Relaxed crystal structures

ZnNbO3F (P21/m), relaxed in r2SCAN+U:
{"group": "P2_1/m", "cell": {"a": 6.458, "b": 3.706, "c": 6.613, "beta": 111.81}, "sites": [["Zn", "2e", 0.6453, 0.25, 0.194], ["Nb", "2e", 0.8301, 0.25, 0.7765], ["O", "2e", 0.5983, 0.25, 0.8887], ["O", "2e", 0.6843, 0.25, 0.49], ["O", "2e", 0.0803, 0.25, 0.1445], ["F", "2e", 0.1457, 0.25, 0.749]]}
